Relaxed structures from a DFT study of these cases:
- a 2-atom Ta cluster on bare MgO(100)
- a single Ta adatom on bare MgO(100)
- a 3-atom Ta cluster on bare MgO(100)
- a 4-atom Ta cluster on bare MgO(100)
- a 5-atom Ta cluster on bare MgO(100)
- a 6-atom Ta cluster on bare MgO(100)

They can include metastable forms and reference structures, such as a clean host or a free molecule. Learned potentials proposed many of the starting structures, and made any amorphous part.

A slab (Mg48O48Ta3, net moment 5 μB), relaxed in PBEsol with the first 32 atoms held:
99
Lattice="11.8655 0 0 0 11.8655 0 0 0 22.7" pbc="T T F"
O 1.465 1.476 2
O 4.431 1.476 2
O 7.398 1.476 2
O 10.364 1.476 2
Mg 2.948 2.96 2.04
Mg 5.915 2.96 2.04
Mg 8.881 2.96 2.04
Mg 11.847 2.96 2.04
O 1.465 4.443 2
O 4.431 4.443 2
O 7.398 4.443 2
O 10.364 4.443 2
Mg 2.948 5.926 2.04
Mg 5.915 5.926 2.04
Mg 8.881 5.926 2.04
Mg 11.847 5.926 2.04
O 1.465 7.409 2
O 4.431 7.409 2
O 7.398 7.409 2
O 10.364 7.409 2
Mg 2.948 8.892 2.04
Mg 5.915 8.892 2.04
Mg 8.881 8.892 2.04
Mg 11.847 8.892 2.04
O 1.465 10.376 2
O 4.431 10.376 2
O 7.398 10.376 2
O 10.364 10.376 2
Mg 2.948 11.859 2.04
Mg 5.915 11.859 2.04
Mg 8.881 11.859 2.04
Mg 11.847 11.859 2.04
Mg 4.421 1.485 4.131
Mg 7.365 1.509 4.11
Mg 10.372 1.484 4.104
O 8.894 2.946 4.141
O 2.937 2.964 4.125
O 5.896 2.979 4.106
Mg 1.464 4.439 4.136
Mg 4.425 4.449 4.126
Mg 10.36 4.439 4.144
Mg 7.39 4.453 4.132
O 2.951 5.923 4.125
O 5.911 5.937 4.125
O 8.878 5.925 4.127
O 11.853 5.912 4.123
Mg 1.48 7.395 4.122
Mg 4.435 7.409 4.135
Mg 10.366 7.398 4.143
O 2.962 8.887 4.124
O 11.856 8.883 4.128
Mg 1.475 10.375 4.143
Mg 4.436 10.38 4.145
Mg 7.39 10.368 4.102
Mg 10.388 10.351 4.15
O 5.928 11.846 4.14
O 2.949 11.862 4.127
O 11.82 0 4.186
Mg 1.463 1.475 4.151
O 11.828 2.938 4.161
Mg 7.399 7.411 4.152
O 5.936 8.911 4.16
O 8.875 8.919 4.185
O 8.895 11.845 4.152
Mg 8.793 0.078 6.132
O 7.339 1.536 6.137
O 4.402 1.499 6.247
Mg 2.945 2.967 6.232
Mg 5.889 2.985 6.224
O 7.376 4.472 6.247
Mg 2.954 5.921 6.229
Mg 5.907 5.929 6.232
Mg 8.883 5.91 6.238
Mg 11.852 5.905 6.23
O 1.496 7.379 6.244
O 10.388 7.354 6.229
Mg 0.074 8.8 6.221
Mg 2.97 8.889 6.231
O 1.52 10.352 6.23
Mg 2.965 11.857 6.238
Mg 5.854 0.07 6.289
O 1.47 1.494 6.253
Mg 0.001 2.991 6.281
Mg 8.805 3.021 6.289
O 1.466 4.443 6.267
O 10.36 4.428 6.258
O 4.423 4.451 6.255
O 4.431 7.408 6.266
O 7.38 7.405 6.255
Mg 5.883 8.872 6.28
O 10.475 10.265 6.309
O 4.447 10.381 6.261
Mg 8.887 8.763 6.378
Mg 0.11 11.854 6.378
O 10.291 1.496 6.522
O 7.376 10.445 6.51
Ta 10.357 10.374 8.372
Ta 9.807 0.895 8.542
Ta 7.964 10.904 8.535

A slab (Mg48O48Ta3, net moment 3 μB), relaxed in rev-vdW-DF2 with the first 32 atoms held:
99
Lattice="11.8655 0 0 0 11.8655 0 0 0 22.7" pbc="T T F"
O 1.465 1.476 2
O 4.431 1.476 2
O 7.398 1.476 2
O 10.364 1.476 2
Mg 2.948 2.96 2.04
Mg 5.915 2.96 2.04
Mg 8.881 2.96 2.04
Mg 11.847 2.96 2.04
O 1.465 4.443 2
O 4.431 4.443 2
O 7.398 4.443 2
O 10.364 4.443 2
Mg 2.948 5.926 2.04
Mg 5.915 5.926 2.04
Mg 8.881 5.926 2.04
Mg 11.847 5.926 2.04
O 1.465 7.409 2
O 4.431 7.409 2
O 7.398 7.409 2
O 10.364 7.409 2
Mg 2.948 8.892 2.04
Mg 5.915 8.892 2.04
Mg 8.881 8.892 2.04
Mg 11.847 8.892 2.04
O 1.465 10.376 2
O 4.431 10.376 2
O 7.398 10.376 2
O 10.364 10.376 2
Mg 2.948 11.859 2.04
Mg 5.915 11.859 2.04
Mg 8.881 11.859 2.04
Mg 11.847 11.859 2.04
Mg 4.419 1.484 4.144
Mg 7.376 1.498 4.139
Mg 10.375 1.478 4.117
O 2.94 2.962 4.144
O 5.902 2.972 4.13
Mg 4.426 4.449 4.145
Mg 7.39 4.455 4.145
O 2.951 5.923 4.143
O 5.912 5.935 4.144
O 8.878 5.924 4.144
O 11.852 5.915 4.14
Mg 1.475 7.399 4.139
O 2.959 8.887 4.14
O 11.857 8.883 4.139
Mg 7.396 10.365 4.118
O 2.95 11.862 4.144
O 11.826 0.003 4.184
Mg 1.459 1.471 4.169
O 8.893 2.947 4.156
O 11.829 2.943 4.174
Mg 1.465 4.44 4.152
Mg 10.364 4.444 4.158
Mg 4.434 7.409 4.152
Mg 7.403 7.415 4.169
Mg 10.362 7.405 4.159
O 5.932 8.91 4.174
O 8.871 8.914 4.184
Mg 1.469 10.377 4.158
Mg 4.43 10.376 4.157
Mg 10.385 10.355 4.167
O 5.928 11.847 4.156
O 8.888 11.852 4.175
Mg 8.843 0.033 6.193
O 7.355 1.518 6.202
Mg 0.046 8.828 6.247
Mg 5.862 0.052 6.28
O 1.464 1.486 6.283
O 4.411 1.492 6.281
Mg 0.002 2.985 6.308
Mg 2.944 2.963 6.269
Mg 5.894 2.98 6.256
Mg 8.822 3.012 6.28
O 1.466 4.443 6.296
O 4.426 4.449 6.286
O 10.359 4.434 6.287
O 7.383 4.463 6.281
Mg 2.951 5.923 6.266
Mg 5.911 5.93 6.269
Mg 8.883 5.923 6.271
Mg 11.85 5.913 6.264
O 1.486 7.388 6.277
O 4.431 7.408 6.296
O 7.388 7.41 6.282
O 10.386 7.368 6.262
Mg 2.96 8.889 6.264
Mg 5.889 8.871 6.307
O 10.44 10.3 6.281
O 1.506 10.354 6.263
O 4.44 10.381 6.285
Mg 2.951 11.857 6.271
Mg 8.904 8.811 6.413
Mg 0.062 11.836 6.413
O 10.305 1.512 6.538
O 7.363 10.434 6.538
Ta 10.345 10.393 8.511
Ta 9.894 0.888 8.63
Ta 7.981 10.844 8.626

A slab (Mg48O48Ta4, net moment 2 μB), relaxed in r2SCAN+rVV10 with the first 32 atoms held:
100
Lattice="11.8655 0 0 0 11.8655 0 0 0 22.7" pbc="T T F"
O 1.465 1.476 2
O 4.431 1.476 2
O 7.398 1.476 2
O 10.364 1.476 2
Mg 2.948 2.96 2.04
Mg 5.915 2.96 2.04
Mg 8.881 2.96 2.04
Mg 11.847 2.96 2.04
O 1.465 4.443 2
O 4.431 4.443 2
O 7.398 4.443 2
O 10.364 4.443 2
Mg 2.948 5.926 2.04
Mg 5.915 5.926 2.04
Mg 8.881 5.926 2.04
Mg 11.847 5.926 2.04
O 1.465 7.409 2
O 4.431 7.409 2
O 7.398 7.409 2
O 10.364 7.409 2
Mg 2.948 8.892 2.04
Mg 5.915 8.892 2.04
Mg 8.881 8.892 2.04
Mg 11.847 8.892 2.04
O 1.465 10.376 2
O 4.431 10.376 2
O 7.398 10.376 2
O 10.364 10.376 2
Mg 2.948 11.859 2.04
Mg 5.915 11.859 2.04
Mg 8.881 11.859 2.04
Mg 11.847 11.859 2.04
Mg 1.49 1.501 4.116
Mg 4.44 1.477 4.121
Mg 7.397 1.475 4.123
Mg 10.352 1.489 4.122
O 2.953 2.965 4.113
O 5.921 2.966 4.106
O 8.89 2.95 4.128
Mg 7.396 4.445 4.113
Mg 10.366 4.444 4.123
Mg 1.466 4.452 4.121
Mg 4.442 4.454 4.105
O 2.955 5.932 4.106
O 5.915 5.926 4.107
O 8.874 5.92 4.106
O 11.847 5.926 4.11
Mg 1.463 7.408 4.123
Mg 4.433 7.407 4.113
Mg 7.387 7.399 4.105
Mg 10.364 7.4 4.121
O 2.939 8.902 4.128
O 5.909 8.886 4.106
O 8.876 8.887 4.113
Mg 1.477 10.363 4.122
Mg 4.433 10.377 4.123
Mg 7.389 10.375 4.121
Mg 10.339 10.351 4.116
O 5.915 11.859 4.11
O 11.847 11.859 4.144
O 11.85 2.941 4.151
O 11.845 8.911 4.151
O 2.929 11.861 4.151
O 8.9 11.856 4.151
Mg 11.847 11.859 6.108
O 4.467 1.496 6.199
O 7.389 1.494 6.215
Mg 3.021 3.032 6.183
Mg 5.924 2.964 6.2
Mg 8.844 2.997 6.214
O 7.393 4.448 6.224
O 1.484 4.478 6.199
O 4.451 4.462 6.217
O 10.346 4.452 6.215
Mg 2.953 5.936 6.2
Mg 5.915 5.926 6.199
Mg 8.876 5.916 6.201
Mg 11.847 5.926 6.209
O 1.483 7.4 6.215
O 4.437 7.404 6.224
O 7.379 7.39 6.217
O 10.345 7.374 6.199
Mg 8.808 8.82 6.183
Mg 2.985 8.855 6.214
Mg 5.905 8.888 6.2
O 4.44 10.358 6.215
O 7.362 10.356 6.199
Mg 5.915 11.859 6.209
Mg 8.771 -0.001 6.311
O 10.362 1.479 6.328
O 1.55 1.562 6.287
Mg 11.841 3.07 6.311
Mg 11.853 8.782 6.311
O 10.279 10.29 6.287
O 1.467 10.373 6.328
Mg 3.058 11.853 6.311
Ta 1.398 1.408 8.388
Ta 10.432 10.443 8.388
Ta 10.859 0.982 8.464
Ta 0.971 10.87 8.464

A slab (Mg48O48Ta4, net moment 4 μB), relaxed in r2SCAN+rVV10 with the first 32 atoms held:
100
Lattice="11.8655 0 0 0 11.8655 0 0 0 22.7" pbc="T T F"
O 1.465 1.476 2
O 4.431 1.476 2
O 7.398 1.476 2
O 10.364 1.476 2
Mg 2.948 2.96 2.04
Mg 5.915 2.96 2.04
Mg 8.881 2.96 2.04
Mg 11.847 2.96 2.04
O 1.465 4.443 2
O 4.431 4.443 2
O 7.398 4.443 2
O 10.364 4.443 2
Mg 2.948 5.926 2.04
Mg 5.915 5.926 2.04
Mg 8.881 5.926 2.04
Mg 11.847 5.926 2.04
O 1.465 7.409 2
O 4.431 7.409 2
O 7.398 7.409 2
O 10.364 7.409 2
Mg 2.948 8.892 2.04
Mg 5.915 8.892 2.04
Mg 8.881 8.892 2.04
Mg 11.847 8.892 2.04
O 1.465 10.376 2
O 4.431 10.376 2
O 7.398 10.376 2
O 10.364 10.376 2
Mg 2.948 11.859 2.04
Mg 5.915 11.859 2.04
Mg 8.881 11.859 2.04
Mg 11.847 11.859 2.04
Mg 1.498 1.509 4.096
Mg 4.445 1.487 4.114
Mg 7.399 1.476 4.134
Mg 10.357 1.483 4.1
O 8.9 2.939 4.143
O 11.837 2.948 4.124
O 2.967 2.978 4.094
O 5.925 2.964 4.111
Mg 4.438 4.449 4.113
Mg 7.397 4.439 4.121
Mg 10.366 4.441 4.127
Mg 1.476 4.457 4.114
O 2.953 5.937 4.111
O 5.91 5.922 4.11
O 8.875 5.912 4.109
O 11.85 5.926 4.111
Mg 1.464 7.411 4.135
Mg 4.428 7.408 4.121
Mg 7.38 7.391 4.104
Mg 10.362 7.396 4.125
O 2.928 8.911 4.143
O 5.901 8.886 4.108
O 8.87 8.882 4.11
Mg 1.472 10.369 4.1
Mg 4.429 10.378 4.127
Mg 7.385 10.374 4.125
Mg 10.341 10.352 4.142
O 2.937 11.848 4.125
O 5.914 11.862 4.111
O 11.852 8.919 4.171
O 11.834 11.845 4.152
O 8.908 11.864 4.171
Mg 0.082 0.094 6.136
O 1.527 1.538 6.114
Mg 3.018 0.069 6.237
O 4.461 1.497 6.213
O 7.393 1.491 6.219
Mg 0.058 3.03 6.237
Mg 2.974 2.985 6.199
Mg 5.919 2.965 6.208
Mg 8.859 2.992 6.248
O 7.397 4.442 6.234
O 10.37 4.431 6.224
O 1.486 4.472 6.213
O 4.439 4.451 6.225
Mg 2.954 5.93 6.208
Mg 5.909 5.92 6.205
Mg 8.878 5.904 6.207
Mg 11.845 5.913 6.213
O 1.479 7.405 6.219
O 4.43 7.409 6.234
O 7.366 7.377 6.209
O 10.339 7.356 6.197
Mg 8.781 8.793 6.171
Mg 2.981 8.871 6.248
Mg 5.893 8.889 6.206
O 4.419 10.381 6.224
O 7.344 10.351 6.197
Mg 5.902 11.856 6.213
Mg 11.839 8.767 6.333
O 10.236 10.248 6.294
Mg 8.755 11.85 6.333
O 10.432 1.511 6.468
O 1.499 10.444 6.468
Ta 10.341 10.354 8.384
Ta 10.876 0.924 8.537
Ta 0.911 10.889 8.537
Ta 11.324 11.336 10.643

A slab (Mg48O48Ta4, net moment 2 μB), relaxed in r2SCAN+rVV10 with the first 32 atoms held:
100
Lattice="11.8655 0 0 0 11.8655 0 0 0 22.7" pbc="T T F"
O 1.465 1.476 2
O 4.431 1.476 2
O 7.398 1.476 2
O 10.364 1.476 2
Mg 2.948 2.96 2.04
Mg 5.915 2.96 2.04
Mg 8.881 2.96 2.04
Mg 11.847 2.96 2.04
O 1.465 4.443 2
O 4.431 4.443 2
O 7.398 4.443 2
O 10.364 4.443 2
Mg 2.948 5.926 2.04
Mg 5.915 5.926 2.04
Mg 8.881 5.926 2.04
Mg 11.847 5.926 2.04
O 1.465 7.409 2
O 4.431 7.409 2
O 7.398 7.409 2
O 10.364 7.409 2
Mg 2.948 8.892 2.04
Mg 5.915 8.892 2.04
Mg 8.881 8.892 2.04
Mg 11.847 8.892 2.04
O 1.465 10.376 2
O 4.431 10.376 2
O 7.398 10.376 2
O 10.364 10.376 2
Mg 2.948 11.859 2.04
Mg 5.915 11.859 2.04
Mg 8.881 11.859 2.04
Mg 11.847 11.859 2.04
Mg 1.462 1.479 4.114
Mg 4.42 1.483 4.12
Mg 7.404 1.482 4.124
Mg 10.372 1.482 4.123
O 5.921 2.95 4.129
O 2.948 2.964 4.111
O 8.87 2.951 4.137
O 11.853 2.967 4.107
Mg 1.462 4.445 4.115
Mg 7.404 4.447 4.124
Mg 10.37 4.447 4.12
Mg 4.42 4.452 4.11
O 2.944 5.926 4.111
O 5.91 5.926 4.111
O 8.884 5.926 4.113
O 11.851 5.926 4.112
Mg 1.462 7.407 4.115
Mg 4.42 7.4 4.11
Mg 7.404 7.405 4.124
Mg 10.37 7.405 4.12
O 2.948 8.888 4.111
O 5.921 8.902 4.129
O 8.87 8.901 4.137
O 11.853 8.885 4.107
Mg 1.462 10.373 4.114
Mg 4.42 10.369 4.12
Mg 7.404 10.37 4.124
Mg 10.372 10.37 4.124
O 2.953 11.859 4.113
O 11.851 11.859 4.106
O 5.938 11.859 4.176
O 8.85 11.859 4.183
O 1.47 1.478 6.225
O 4.404 1.499 6.213
O 10.405 1.501 6.176
Mg 2.93 2.965 6.202
Mg 5.854 3.042 6.189
Mg 11.861 2.963 6.204
O 1.466 4.444 6.23
O 4.415 4.459 6.221
O 7.393 4.457 6.216
O 10.38 4.46 6.224
Mg 2.938 5.926 6.201
Mg 5.917 5.926 6.205
Mg 8.88 5.926 6.211
Mg 11.851 5.926 6.205
O 1.466 7.408 6.23
O 4.415 7.393 6.221
O 7.393 7.395 6.217
O 10.38 7.392 6.224
Mg 5.854 8.81 6.189
Mg 2.93 8.887 6.202
Mg 11.861 8.888 6.204
O 1.47 10.374 6.225
O 4.405 10.353 6.213
O 10.405 10.351 6.176
Mg 0.005 11.859 6.208
Mg 2.916 11.859 6.203
Mg 8.947 3.022 6.257
Mg 8.947 8.83 6.257
Mg 5.767 11.859 6.258
Mg 9.035 11.859 6.308
O 7.375 1.573 6.407
O 7.375 10.279 6.407
Ta 7.326 1.27 8.47
Ta 7.327 10.582 8.47
Ta 9.37 11.86 9.316
Ta 7.403 11.86 10.797

A slab (Mg48O48Ta4, net moment 2 μB), relaxed in PBEsol with the first 32 atoms held:
100
Lattice="11.8655 0 0 0 11.8655 0 0 0 22.7" pbc="T T F"
O 1.465 1.476 2
O 4.431 1.476 2
O 7.398 1.476 2
O 10.364 1.476 2
Mg 2.948 2.96 2.04
Mg 5.915 2.96 2.04
Mg 8.881 2.96 2.04
Mg 11.847 2.96 2.04
O 1.465 4.443 2
O 4.431 4.443 2
O 7.398 4.443 2
O 10.364 4.443 2
Mg 2.948 5.926 2.04
Mg 5.915 5.926 2.04
Mg 8.881 5.926 2.04
Mg 11.847 5.926 2.04
O 1.465 7.409 2
O 4.431 7.409 2
O 7.398 7.409 2
O 10.364 7.409 2
Mg 2.948 8.892 2.04
Mg 5.915 8.892 2.04
Mg 8.881 8.892 2.04
Mg 11.847 8.892 2.04
O 1.465 10.376 2
O 4.431 10.376 2
O 7.398 10.376 2
O 10.364 10.376 2
Mg 2.948 11.859 2.04
Mg 5.915 11.859 2.04
Mg 8.881 11.859 2.04
Mg 11.847 11.859 2.04
Mg 1.49 1.501 4.126
Mg 4.44 1.477 4.137
Mg 7.397 1.475 4.139
Mg 10.351 1.489 4.134
O 8.892 2.949 4.146
O 2.953 2.964 4.128
O 5.92 2.966 4.119
Mg 7.397 4.444 4.128
Mg 10.365 4.444 4.139
Mg 1.465 4.452 4.137
Mg 4.442 4.454 4.119
O 2.954 5.932 4.119
O 5.915 5.926 4.12
O 8.875 5.92 4.119
O 11.847 5.926 4.123
Mg 1.464 7.408 4.139
Mg 4.433 7.408 4.128
Mg 7.387 7.398 4.119
Mg 10.364 7.4 4.137
O 2.937 8.903 4.147
O 5.909 8.886 4.119
O 8.876 8.888 4.128
Mg 1.478 10.363 4.134
Mg 4.432 10.377 4.139
Mg 7.389 10.375 4.137
Mg 10.339 10.351 4.127
O 5.915 11.859 4.123
O 11.85 2.939 4.168
O 11.845 8.913 4.168
O 2.927 11.861 4.168
O 8.902 11.856 4.168
O 11.847 11.859 4.154
Mg 11.847 11.859 6.124
O 4.469 1.498 6.23
O 7.387 1.495 6.245
Mg 3.023 3.034 6.212
Mg 5.925 2.966 6.226
O 1.486 4.48 6.23
O 4.453 4.464 6.246
O 10.345 4.454 6.245
Mg 2.955 5.937 6.226
Mg 5.915 5.926 6.223
Mg 8.874 5.915 6.226
Mg 11.847 5.926 6.235
O 1.484 7.398 6.245
O 7.377 7.388 6.247
O 10.343 7.372 6.23
Mg 8.806 8.818 6.212
Mg 5.904 8.886 6.226
O 4.442 10.357 6.245
O 7.36 10.354 6.23
Mg 5.915 11.859 6.234
Mg 8.765 0.001 6.348
O 1.549 1.561 6.315
Mg 8.844 2.997 6.252
Mg 11.84 3.075 6.348
O 7.391 4.449 6.255
O 4.438 7.403 6.255
Mg 11.855 8.777 6.348
Mg 2.985 8.855 6.252
O 10.28 10.291 6.315
Mg 3.063 11.851 6.347
O 10.369 1.472 6.368
O 1.46 10.38 6.368
Ta 1.401 1.412 8.394
Ta 10.428 10.439 8.394
Ta 10.86 0.98 8.475
Ta 0.969 10.871 8.474

A slab (Mg48O48Ta4, net moment 2 μB), relaxed in rev-vdW-DF2 with the first 32 atoms held:
100
Lattice="11.8655 0 0 0 11.8655 0 0 0 22.7" pbc="T T F"
O 1.465 1.476 2
O 4.431 1.476 2
O 7.398 1.476 2
O 10.364 1.476 2
Mg 2.948 2.96 2.04
Mg 5.915 2.96 2.04
Mg 8.881 2.96 2.04
Mg 11.847 2.96 2.04
O 1.465 4.443 2
O 4.431 4.443 2
O 7.398 4.443 2
O 10.364 4.443 2
Mg 2.948 5.926 2.04
Mg 5.915 5.926 2.04
Mg 8.881 5.926 2.04
Mg 11.847 5.926 2.04
O 1.465 7.409 2
O 4.431 7.409 2
O 7.398 7.409 2
O 10.364 7.409 2
Mg 2.948 8.892 2.04
Mg 5.915 8.892 2.04
Mg 8.881 8.892 2.04
Mg 11.847 8.892 2.04
O 1.465 10.376 2
O 4.431 10.376 2
O 7.398 10.376 2
O 10.364 10.376 2
Mg 2.948 11.859 2.04
Mg 5.915 11.859 2.04
Mg 8.881 11.859 2.04
Mg 11.847 11.859 2.04
Mg 1.488 1.5 4.144
O 2.952 2.964 4.144
O 5.92 2.965 4.136
Mg 7.397 4.444 4.144
Mg 4.442 4.453 4.134
O 2.954 5.931 4.136
O 5.915 5.926 4.137
O 8.875 5.92 4.136
O 11.847 5.926 4.139
Mg 4.433 7.408 4.144
Mg 7.387 7.399 4.134
O 5.909 8.887 4.136
O 8.877 8.888 4.144
Mg 10.341 10.352 4.144
O 5.915 11.859 4.139
Mg 4.44 1.476 4.152
Mg 7.397 1.475 4.154
Mg 10.353 1.488 4.152
O 8.892 2.949 4.163
O 11.85 2.94 4.183
Mg 10.366 4.444 4.155
Mg 1.465 4.451 4.152
Mg 1.464 7.408 4.155
Mg 10.364 7.401 4.152
O 2.937 8.903 4.163
O 11.845 8.912 4.183
Mg 1.476 10.364 4.151
Mg 4.432 10.377 4.154
Mg 7.389 10.376 4.152
O 2.928 11.861 4.183
O 8.901 11.856 4.183
O 11.847 11.859 4.182
Mg 3.02 3.032 6.242
Mg 8.809 8.82 6.243
Mg 11.847 11.859 6.171
O 4.465 1.496 6.258
O 7.389 1.493 6.274
Mg 5.925 2.965 6.263
Mg 8.845 2.995 6.284
O 7.392 4.449 6.283
O 1.484 4.476 6.259
O 4.451 4.463 6.275
O 10.347 4.451 6.274
Mg 2.953 5.936 6.263
Mg 5.915 5.926 6.261
Mg 8.876 5.916 6.263
Mg 11.847 5.926 6.27
O 1.482 7.401 6.274
O 4.437 7.403 6.283
O 7.378 7.389 6.275
O 10.345 7.376 6.259
Mg 2.984 8.857 6.284
Mg 5.904 8.887 6.263
O 4.44 10.359 6.274
O 7.364 10.356 6.259
Mg 5.915 11.859 6.27
Mg 8.771 0 6.378
O 10.37 1.471 6.402
O 1.545 1.556 6.353
Mg 11.841 3.07 6.378
Mg 11.854 8.782 6.378
O 10.284 10.295 6.353
O 1.459 10.381 6.402
Mg 3.058 11.852 6.377
Ta 10.854 0.986 8.547
Ta 1.407 1.419 8.469
Ta 10.422 10.434 8.469
Ta 0.975 10.866 8.547

A slab (Mg48O48Ta4, net moment 4 μB), relaxed in PBEsol with the first 32 atoms held:
100
Lattice="11.8655 0 0 0 11.8655 0 0 0 22.7" pbc="T T F"
O 1.465 1.476 2
O 4.431 1.476 2
O 7.398 1.476 2
O 10.364 1.476 2
Mg 2.948 2.96 2.04
Mg 5.915 2.96 2.04
Mg 8.881 2.96 2.04
Mg 11.847 2.96 2.04
O 1.465 4.443 2
O 4.431 4.443 2
O 7.398 4.443 2
O 10.364 4.443 2
Mg 2.948 5.926 2.04
Mg 5.915 5.926 2.04
Mg 8.881 5.926 2.04
Mg 11.847 5.926 2.04
O 1.465 7.409 2
O 4.431 7.409 2
O 7.398 7.409 2
O 10.364 7.409 2
Mg 2.948 8.892 2.04
Mg 5.915 8.892 2.04
Mg 8.881 8.892 2.04
Mg 11.847 8.892 2.04
O 1.465 10.376 2
O 4.431 10.376 2
O 7.398 10.376 2
O 10.364 10.376 2
Mg 2.948 11.859 2.04
Mg 5.915 11.859 2.04
Mg 8.881 11.859 2.04
Mg 11.847 11.859 2.04
Mg 1.498 1.509 4.112
Mg 4.444 1.487 4.129
Mg 10.357 1.484 4.106
O 11.835 2.946 4.14
O 2.967 2.978 4.106
O 5.926 2.964 4.124
Mg 4.438 4.449 4.125
Mg 7.397 4.439 4.135
Mg 10.367 4.44 4.143
Mg 1.475 4.455 4.129
O 2.952 5.937 4.124
O 5.91 5.922 4.123
O 8.875 5.913 4.122
O 11.85 5.926 4.125
Mg 4.428 7.409 4.135
Mg 7.38 7.391 4.118
Mg 10.363 7.397 4.141
O 5.901 8.886 4.122
O 8.871 8.883 4.125
Mg 1.473 10.368 4.106
Mg 4.429 10.378 4.143
Mg 7.385 10.375 4.141
O 2.934 11.846 4.14
O 5.915 11.862 4.125
O 8.91 -0.001 4.188
Mg 7.399 1.476 4.15
O 8.9 2.939 4.159
Mg 1.464 7.411 4.151
O 2.927 8.911 4.159
O 11.853 8.921 4.188
Mg 10.341 10.352 4.154
O 11.833 11.844 4.169
O 1.528 1.54 6.14
Mg 0.081 0.093 6.161
O 4.462 1.499 6.243
Mg 2.975 2.987 6.224
Mg 5.918 2.967 6.232
O 1.488 4.473 6.243
Mg 2.955 5.93 6.232
Mg 5.908 5.919 6.228
Mg 8.876 5.903 6.231
Mg 11.846 5.912 6.239
O 7.364 7.375 6.238
O 10.339 7.355 6.229
Mg 8.779 8.79 6.2
Mg 5.891 8.888 6.231
O 7.343 10.35 6.229
Mg 5.9 11.857 6.239
Mg 3.018 0.071 6.272
O 7.391 1.493 6.25
Mg 0.059 3.03 6.272
Mg 8.858 2.993 6.278
O 7.396 4.442 6.264
O 10.369 4.43 6.255
O 4.439 4.451 6.254
O 1.482 7.403 6.251
O 4.431 7.407 6.264
Mg 2.982 8.869 6.278
O 10.238 10.249 6.326
O 4.419 10.381 6.255
Mg 11.842 8.764 6.372
Mg 8.753 11.853 6.371
O 10.429 1.512 6.522
O 1.501 10.441 6.523
Ta 10.336 10.348 8.399
Ta 10.878 0.921 8.558
Ta 0.909 10.891 8.558
Ta 11.303 11.316 10.66

A slab (Mg48O48Ta4, net moment 4 μB), relaxed in rev-vdW-DF2 with the first 32 atoms held:
100
Lattice="11.8655 0 0 0 11.8655 0 0 0 22.7" pbc="T T F"
O 1.465 1.476 2
O 4.431 1.476 2
O 7.398 1.476 2
O 10.364 1.476 2
Mg 2.948 2.96 2.04
Mg 5.915 2.96 2.04
Mg 8.881 2.96 2.04
Mg 11.847 2.96 2.04
O 1.465 4.443 2
O 4.431 4.443 2
O 7.398 4.443 2
O 10.364 4.443 2
Mg 2.948 5.926 2.04
Mg 5.915 5.926 2.04
Mg 8.881 5.926 2.04
Mg 11.847 5.926 2.04
O 1.465 7.409 2
O 4.431 7.409 2
O 7.398 7.409 2
O 10.364 7.409 2
Mg 2.948 8.892 2.04
Mg 5.915 8.892 2.04
Mg 8.881 8.892 2.04
Mg 11.847 8.892 2.04
O 1.465 10.376 2
O 4.431 10.376 2
O 7.398 10.376 2
O 10.364 10.376 2
Mg 2.948 11.859 2.04
Mg 5.915 11.859 2.04
Mg 8.881 11.859 2.04
Mg 11.847 11.859 2.04
Mg 1.495 1.506 4.132
Mg 4.443 1.486 4.145
Mg 10.357 1.483 4.117
O 2.965 2.976 4.124
O 5.925 2.964 4.141
Mg 4.437 4.449 4.142
Mg 1.475 4.455 4.146
O 2.952 5.936 4.141
O 5.911 5.922 4.14
O 8.876 5.914 4.139
O 11.85 5.926 4.142
Mg 7.381 7.392 4.134
O 5.902 8.887 4.139
O 8.873 8.885 4.141
Mg 1.472 10.368 4.117
O 5.914 11.862 4.142
O 8.91 -0.001 4.203
Mg 7.399 1.476 4.168
O 8.9 2.939 4.175
O 11.835 2.946 4.156
Mg 7.397 4.439 4.152
Mg 10.366 4.441 4.159
Mg 1.464 7.41 4.168
Mg 4.428 7.409 4.151
Mg 10.364 7.397 4.157
O 2.928 8.911 4.175
O 11.853 8.921 4.202
Mg 4.43 10.378 4.159
Mg 7.386 10.376 4.157
Mg 10.342 10.354 4.17
O 2.934 11.846 4.156
O 11.833 11.845 4.19
Mg 0.067 0.079 6.2
O 1.519 1.531 6.174
Mg 8.786 8.798 6.229
Mg 3.014 0.066 6.304
O 4.459 1.497 6.273
O 7.394 1.491 6.279
Mg 0.054 3.025 6.304
Mg 2.972 2.984 6.263
Mg 5.918 2.966 6.27
Mg 8.859 2.991 6.314
O 7.396 4.443 6.294
O 10.369 4.43 6.283
O 1.486 4.47 6.273
O 4.439 4.45 6.284
Mg 2.955 5.929 6.27
Mg 5.909 5.92 6.266
Mg 8.877 5.906 6.269
Mg 11.846 5.914 6.276
O 1.48 7.405 6.279
O 4.431 7.408 6.294
O 7.367 7.379 6.267
O 10.341 7.362 6.257
Mg 2.98 8.87 6.313
Mg 5.894 8.888 6.269
O 4.419 10.381 6.283
O 7.351 10.352 6.257
Mg 5.902 11.857 6.276
Mg 11.844 8.775 6.402
O 10.253 10.264 6.362
Mg 8.763 11.855 6.402
O 10.424 1.506 6.559
O 1.495 10.436 6.559
Ta 10.333 10.345 8.476
Ta 10.877 0.927 8.632
Ta 0.915 10.889 8.633
Ta 11.304 11.317 10.751
